Relaxed structures from a DFT study of SiH3OC(CF3)(CHC(CF3)(O)) adsorbed on Ir(211)

They can include metastable forms and reference structures, such as a clean host or a free molecule. Learned potentials proposed many of the starting structures, and made any amorphous part.

A slab (C5F6H4Ir120O2Si), relaxed in rev-vdW-DF2 with the first 60 atoms held:
138
Lattice="13.643 0 0 -2.7286 13.3674 0 0 0 27.5" pbc="T T F"
Ir 6.822 0 6
Ir -0.273 1.337 6
Ir 6.276 2.674 6
Ir -0.819 4.01 6
Ir 5.73 5.347 6
Ir -1.364 6.684 6
Ir 5.184 8.02 6
Ir -1.91 9.357 6
Ir 4.639 10.694 6
Ir -2.456 12.031 6
Ir 2.183 0.446 6.788
Ir 8.732 1.782 6.788
Ir 1.637 3.119 6.788
Ir 8.186 4.456 6.788
Ir 1.091 5.792 6.788
Ir 7.64 7.129 6.788
Ir 0.546 8.466 6.788
Ir 7.094 9.803 6.788
Ir 0 11.139 6.788
Ir 6.549 12.476 6.788
Ir 11.187 0.891 7.575
Ir 4.093 2.228 7.575
Ir 10.642 3.565 7.575
Ir 3.547 4.901 7.575
Ir 10.096 6.238 7.575
Ir 3.002 7.575 7.575
Ir 9.55 8.912 7.575
Ir 2.456 10.248 7.575
Ir 9.004 11.585 7.575
Ir 1.91 12.922 7.575
Ir 0 0 8.363
Ir 6.549 1.337 8.363
Ir -0.546 2.674 8.363
Ir 6.003 4.01 8.363
Ir -1.091 5.347 8.363
Ir 5.457 6.684 8.363
Ir -1.637 8.02 8.363
Ir 4.912 9.357 8.363
Ir -2.183 10.694 8.363
Ir 4.366 12.031 8.363
Ir 9.004 0.446 9.151
Ir 1.91 1.782 9.151
Ir 8.459 3.119 9.151
Ir 1.364 4.456 9.151
Ir 7.913 5.792 9.151
Ir 0.819 7.129 9.151
Ir 7.367 8.466 9.151
Ir 0.273 9.803 9.151
Ir 6.822 11.139 9.151
Ir -0.273 12.476 9.151
Ir 4.366 0.891 9.938
Ir 10.914 2.228 9.938
Ir 3.82 3.565 9.938
Ir 10.369 4.901 9.938
Ir 3.274 6.238 9.938
Ir 9.823 7.575 9.938
Ir 2.729 8.912 9.938
Ir 9.277 10.248 9.938
Ir 2.183 11.585 9.938
Ir 8.732 12.922 9.938
Ir 6.806 0 10.728
Ir 13.347 1.332 10.72
Ir 6.257 2.664 10.722
Ir 12.805 4.008 10.711
Ir 5.708 5.338 10.721
Ir 12.254 6.68 10.715
Ir 5.162 8.015 10.715
Ir 11.706 9.353 10.717
Ir 4.617 10.693 10.721
Ir 11.159 12.025 10.717
Ir 7.604 7.116 11.45
Ir 2.147 0.439 11.455
Ir 8.7 1.77 11.502
Ir 1.6 3.112 11.452
Ir 8.153 4.439 11.464
Ir 1.05 5.785 11.455
Ir 0.507 8.459 11.454
Ir 7.06 9.809 11.453
Ir -0.038 11.132 11.454
Ir 6.519 12.481 11.477
Ir 10.099 6.231 12.249
Ir 11.177 0.891 12.293
Ir 4.096 2.229 12.263
Ir 10.645 3.549 12.265
Ir 3.545 4.904 12.258
Ir 3.006 7.58 12.259
Ir 9.55 8.927 12.258
Ir 2.466 10.257 12.264
Ir 8.995 11.615 12.292
Ir 1.908 12.922 12.264
Ir 0.008 0.004 13.127
Ir 6.517 1.35 13.109
Ir 13.085 2.677 13.131
Ir 5.979 4.017 13.126
Ir 12.545 5.347 13.138
Ir 5.441 6.681 13.144
Ir 11.999 8.02 13.141
Ir 4.902 9.339 13.133
Ir -2.185 10.699 13.131
Ir 4.341 12.004 13.176
Ir 1.888 1.784 13.778
Ir 8.414 3.151 13.848
Ir 1.341 4.454 13.775
Ir 7.884 5.801 13.769
Ir 0.794 7.127 13.777
Ir 7.336 8.451 13.769
Ir 0.249 9.798 13.778
Ir 6.805 11.086 13.772
Ir -0.297 12.472 13.78
Ir 8.959 0.43 13.989
Ir 4.248 0.871 14.51
Ir 3.71 3.547 14.505
Ir 10.28 4.953 14.497
Ir 3.165 6.218 14.504
Ir 9.725 7.556 14.489
Ir 2.62 8.888 14.503
Ir 9.191 10.179 14.492
Ir 2.053 11.561 14.515
Ir 10.884 2.286 14.556
Ir 8.776 12.832 14.626
H 4.96 12.75 14.668
H 7.837 3.154 15.346
Si 9.094 0.737 16.298
C 12.096 0.455 16.464
C 11.594 1.84 16.474
H 13.171 0.337 16.625
O 10.223 2.042 16.701
C 8.494 12.696 16.741
F 0.068 2.825 16.866
H 7.909 1.052 17.129
O 7.176 12.884 17.133
F 11.96 4.11 17.151
C 12.422 2.85 17.266
F 8.456 10.362 17.271
F 10.404 11.363 17.266
C 9.089 11.539 17.534
F 12.395 2.528 18.586
F 8.969 11.764 18.859

A slab (C5F6H4Ir120O2Si), relaxed in rev-vdW-DF2 with the first 60 atoms held:
138
Lattice="13.643 0 0 -2.7286 13.3674 0 0 0 27.5" pbc="T T F"
Ir 6.822 0 6
Ir -0.273 1.337 6
Ir 6.276 2.674 6
Ir -0.819 4.01 6
Ir 5.73 5.347 6
Ir -1.364 6.684 6
Ir 5.184 8.02 6
Ir -1.91 9.357 6
Ir 4.639 10.694 6
Ir -2.456 12.031 6
Ir 2.183 0.446 6.788
Ir 8.732 1.782 6.788
Ir 1.637 3.119 6.788
Ir 8.186 4.456 6.788
Ir 1.091 5.792 6.788
Ir 7.64 7.129 6.788
Ir 0.546 8.466 6.788
Ir 7.094 9.803 6.788
Ir 0 11.139 6.788
Ir 6.549 12.476 6.788
Ir 11.187 0.891 7.575
Ir 4.093 2.228 7.575
Ir 10.642 3.565 7.575
Ir 3.547 4.901 7.575
Ir 10.096 6.238 7.575
Ir 3.002 7.575 7.575
Ir 9.55 8.912 7.575
Ir 2.456 10.248 7.575
Ir 9.004 11.585 7.575
Ir 1.91 12.922 7.575
Ir 0 0 8.363
Ir 6.549 1.337 8.363
Ir -0.546 2.674 8.363
Ir 6.003 4.01 8.363
Ir -1.091 5.347 8.363
Ir 5.457 6.684 8.363
Ir -1.637 8.02 8.363
Ir 4.912 9.357 8.363
Ir -2.183 10.694 8.363
Ir 4.366 12.031 8.363
Ir 9.004 0.446 9.151
Ir 1.91 1.782 9.151
Ir 8.459 3.119 9.151
Ir 1.364 4.456 9.151
Ir 7.913 5.792 9.151
Ir 0.819 7.129 9.151
Ir 7.367 8.466 9.151
Ir 0.273 9.803 9.151
Ir 6.822 11.139 9.151
Ir -0.273 12.476 9.151
Ir 4.366 0.891 9.938
Ir 10.914 2.228 9.938
Ir 3.82 3.565 9.938
Ir 10.369 4.901 9.938
Ir 3.274 6.238 9.938
Ir 9.823 7.575 9.938
Ir 2.729 8.912 9.938
Ir 9.277 10.248 9.938
Ir 2.183 11.585 9.938
Ir 8.732 12.922 9.938
Ir 13.345 1.331 10.718
Ir 6.248 2.667 10.717
Ir 12.799 4.008 10.721
Ir 5.7 5.34 10.72
Ir 12.255 6.678 10.722
Ir 5.158 8.015 10.722
Ir 11.708 9.351 10.72
Ir 4.607 10.691 10.72
Ir 11.162 12.025 10.721
Ir 4.066 13.362 10.721
Ir -0.033 11.131 11.448
Ir 2.146 0.44 11.451
Ir 8.693 1.774 11.454
Ir 1.603 3.116 11.452
Ir 8.148 4.448 11.453
Ir 1.066 5.788 11.455
Ir 7.605 7.123 11.454
Ir 0.518 8.455 11.458
Ir 7.054 9.796 11.456
Ir 6.51 12.468 11.455
Ir 11.191 0.894 12.26
Ir 4.091 2.24 12.264
Ir 10.645 3.566 12.26
Ir 3.54 4.927 12.299
Ir 10.101 6.239 12.261
Ir 3.01 7.575 12.312
Ir 9.554 8.912 12.261
Ir 2.459 10.227 12.288
Ir 9.007 11.586 12.26
Ir 1.915 12.915 12.256
Ir 6.541 1.336 13.14
Ir 13.083 2.668 13.136
Ir 6.003 4.009 13.13
Ir 5.46 6.683 13.117
Ir 11.998 8.022 13.141
Ir 4.91 9.359 13.131
Ir 11.452 10.693 13.145
Ir 4.362 12.027 13.143
Ir 10.902 13.366 13.144
Ir -1.092 5.346 13.155
Ir 8.981 0.442 13.78
Ir 1.877 1.776 13.774
Ir 8.437 3.116 13.78
Ir 1.329 4.431 13.78
Ir 7.9 5.789 13.775
Ir 0.782 7.12 13.772
Ir 7.351 8.462 13.779
Ir 0.237 9.81 13.771
Ir 6.802 11.136 13.783
Ir -0.308 12.474 13.77
Ir 4.252 0.863 14.495
Ir 10.807 2.207 14.502
Ir 3.726 3.499 14.499
Ir 10.268 4.88 14.504
Ir 9.721 7.554 14.505
Ir 2.636 8.947 14.543
Ir 9.174 10.228 14.504
Ir 2.064 11.601 14.497
Ir 8.626 12.902 14.503
Ir 3.242 6.189 14.613
C 4.248 6.522 16.42
O 4.896 7.731 16.469
O 2.159 8.728 16.546
F 6.329 5.332 16.572
C 2.804 6.421 16.744
F 4.523 4.214 17.107
C 5.103 5.447 17.105
C 2.046 7.585 17.076
H 5.37 10.104 17.106
H 2.481 5.499 17.233
Si 5.357 8.753 17.723
F 0.078 6.503 17.821
C 0.98 7.452 18.178
H 6.71 8.373 18.21
F 5.269 5.788 18.418
F 0.33 8.601 18.39
H 4.354 8.655 18.821
F 1.548 7.056 19.344

A slab (C5F6H4Ir120O2Si), relaxed in rev-vdW-DF2 with the first 60 atoms held:
138
Lattice="13.643 0 0 -2.7286 13.3674 0 0 0 27.5" pbc="T T F"
Ir 6.822 0 6
Ir -0.273 1.337 6
Ir 6.276 2.674 6
Ir -0.819 4.01 6
Ir 5.73 5.347 6
Ir -1.364 6.684 6
Ir 5.184 8.02 6
Ir -1.91 9.357 6
Ir 4.639 10.694 6
Ir -2.456 12.031 6
Ir 2.183 0.446 6.788
Ir 8.732 1.782 6.788
Ir 1.637 3.119 6.788
Ir 8.186 4.456 6.788
Ir 1.091 5.792 6.788
Ir 7.64 7.129 6.788
Ir 0.546 8.466 6.788
Ir 7.094 9.803 6.788
Ir 0 11.139 6.788
Ir 6.549 12.476 6.788
Ir 11.187 0.891 7.575
Ir 4.093 2.228 7.575
Ir 10.642 3.565 7.575
Ir 3.547 4.901 7.575
Ir 10.096 6.238 7.575
Ir 3.002 7.575 7.575
Ir 9.55 8.912 7.575
Ir 2.456 10.248 7.575
Ir 9.004 11.585 7.575
Ir 1.91 12.922 7.575
Ir 0 0 8.363
Ir 6.549 1.337 8.363
Ir -0.546 2.674 8.363
Ir 6.003 4.01 8.363
Ir -1.091 5.347 8.363
Ir 5.457 6.684 8.363
Ir -1.637 8.02 8.363
Ir 4.912 9.357 8.363
Ir -2.183 10.694 8.363
Ir 4.366 12.031 8.363
Ir 9.004 0.446 9.151
Ir 1.91 1.782 9.151
Ir 8.459 3.119 9.151
Ir 1.364 4.456 9.151
Ir 7.913 5.792 9.151
Ir 0.819 7.129 9.151
Ir 7.367 8.466 9.151
Ir 0.273 9.803 9.151
Ir 6.822 11.139 9.151
Ir -0.273 12.476 9.151
Ir 4.366 0.891 9.938
Ir 10.914 2.228 9.938
Ir 3.82 3.565 9.938
Ir 10.369 4.901 9.938
Ir 3.274 6.238 9.938
Ir 9.823 7.575 9.938
Ir 2.729 8.912 9.938
Ir 9.277 10.248 9.938
Ir 2.183 11.585 9.938
Ir 8.732 12.922 9.938
Ir 13.342 1.332 10.718
Ir 6.251 2.668 10.719
Ir 12.797 4.004 10.718
Ir 5.705 5.345 10.72
Ir 12.25 6.678 10.718
Ir 5.16 8.015 10.722
Ir 11.704 9.351 10.726
Ir 4.614 10.688 10.72
Ir 11.156 12.027 10.72
Ir 4.067 13.364 10.719
Ir 2.144 0.438 11.455
Ir 8.696 1.777 11.45
Ir 1.599 3.111 11.454
Ir 8.152 4.453 11.452
Ir 1.055 5.785 11.454
Ir 7.613 7.129 11.46
Ir 0.512 8.459 11.454
Ir 7.065 9.793 11.457
Ir -0.035 11.133 11.453
Ir 6.516 12.468 11.45
Ir 11.193 0.883 12.26
Ir 4.098 2.232 12.26
Ir 10.641 3.582 12.265
Ir 3.55 4.902 12.259
Ir 10.089 6.264 12.292
Ir 3.004 7.576 12.26
Ir 9.554 8.922 12.328
Ir 2.461 10.249 12.26
Ir 9.008 11.555 12.29
Ir 1.914 12.924 12.26
Ir 0 0 13.138
Ir 6.537 1.337 13.143
Ir 13.09 2.673 13.139
Ir 5.995 4.011 13.142
Ir -1.088 5.349 13.129
Ir -1.631 8.019 13.116
Ir 4.901 9.36 13.145
Ir -2.173 10.699 13.113
Ir 4.357 12.031 13.14
Ir 5.45 6.681 13.151
Ir 8.971 0.443 13.772
Ir 1.889 1.779 13.78
Ir 8.428 3.111 13.772
Ir 1.343 4.453 13.78
Ir 7.879 5.779 13.779
Ir 0.803 7.127 13.781
Ir 7.312 8.449 13.77
Ir 0.262 9.8 13.78
Ir 6.785 11.146 13.769
Ir -0.287 12.476 13.782
Ir 4.265 0.874 14.502
Ir 10.8 2.204 14.493
Ir 3.715 3.545 14.502
Ir 10.268 4.845 14.496
Ir 3.173 6.218 14.503
Ir 2.629 8.891 14.506
Ir 2.083 11.566 14.504
Ir 8.612 12.942 14.494
Ir 9.794 7.511 14.61
Ir 9.186 10.276 14.592
C 10.719 7.682 16.545
O 11.808 8.501 16.539
O 9.856 10.516 16.512
C 9.341 8.126 16.634
C 8.942 9.549 16.591
H -1.167 10.997 16.731
F 12.2 5.826 16.86
F 6.638 9.062 17.004
H 8.624 7.439 17.092
F 7.26 11.155 17.193
F 10.08 5.468 17.283
C 11.072 6.406 17.314
C 7.659 9.882 17.359
Si -1.342 9.764 17.541
H -0.013 9.326 18.057
F 11.275 6.713 18.622
F 7.877 9.694 18.69
H 11.341 9.925 18.666
